Relaxed crystal structures

LiCdBO3 (P-1), relaxed in r2SCAN:
{"group": "P-1", "cell": {"a": 5.2, "b": 5.248, "c": 6.106, "alpha": 89.5, "beta": 67.56, "gamma": 60.96}, "sites": [["Li", "2i", 0.0657, 0.3651, 0.1654], ["Cd", "2i", 0.3437, 0.7411, 0.2656], ["B", "2i", 0.3016, 0.933, 0.7675], ["O", "2i", 0.1303, 0.8558, 0.6821], ["O", "2i", 0.2234, 0.224, 0.8038], ["O", "2i", 0.4589, 0.2839, 0.1762]]}

BaCdSbF (P4/nmm), relaxed in r2SCAN:
{"group": "P4/nmm", "origin": 2, "cell": {"a": 4.614, "c": 9.808}, "sites": [["Ba", "2c", 0.25, 0.25, 0.3607], ["Cd", "2a", 0.75, 0.25, 0], ["Sb", "2c", 0.25, 0.25, 0.8148], ["F", "2b", 0.75, 0.25, 0.5]]}

CsSmCdSe3 (Cmcm), relaxed in r2SCAN:
{"group": "Cmcm", "cell": {"a": 4.338, "b": 16.113, "c": 11.31}, "sites": [["Cs", "4c", 0, 0.257, 0.25], ["Sm", "4a", 0, 0, 0], ["Cd", "4c", 0, 0.5401, 0.25], ["Se", "4c", 0, 0.9405, 0.25], ["Se", "8f", 0, 0.3802, 0.5496]]}

CsSmCdS3 (Cmcm), relaxed in r2SCAN:
{"group": "Cmcm", "cell": {"a": 4.208, "b": 15.577, "c": 10.948}, "sites": [["Cs", "4c", 0, 0.2612, 0.25], ["Sm", "4a", 0, 0, 0], ["Cd", "4c", 0, 0.5422, 0.25], ["S", "4c", 0, 0.9453, 0.25], ["S", "8f", 0, 0.3829, 0.5496]]}

CsTbCdSe3 (Cmcm), relaxed in r2SCAN:
{"group": "Cmcm", "cell": {"a": 4.285, "b": 16.128, "c": 11.176}, "sites": [["Cs", "4c", 0, 0.257, 0.25], ["Tb", "4a", 0, 0, 0], ["Cd", "4c", 0, 0.5412, 0.25], ["Se", "4c", 0, 0.9412, 0.25], ["Se", "8f", 0, 0.3816, 0.546]]}

CsNdCdTe3 (Cmcm), relaxed in r2SCAN:
{"group": "Cmcm", "cell": {"a": 4.622, "b": 17.119, "c": 12.113}, "sites": [["Cs", "4c", 0, 0.252, 0.25], ["Nd", "4a", 0, 0, 0], ["Cd", "4c", 0, 0.5376, 0.25], ["Te", "4c", 0, 0.9355, 0.25], ["Te", "8f", 0, 0.3759, 0.5532]]}
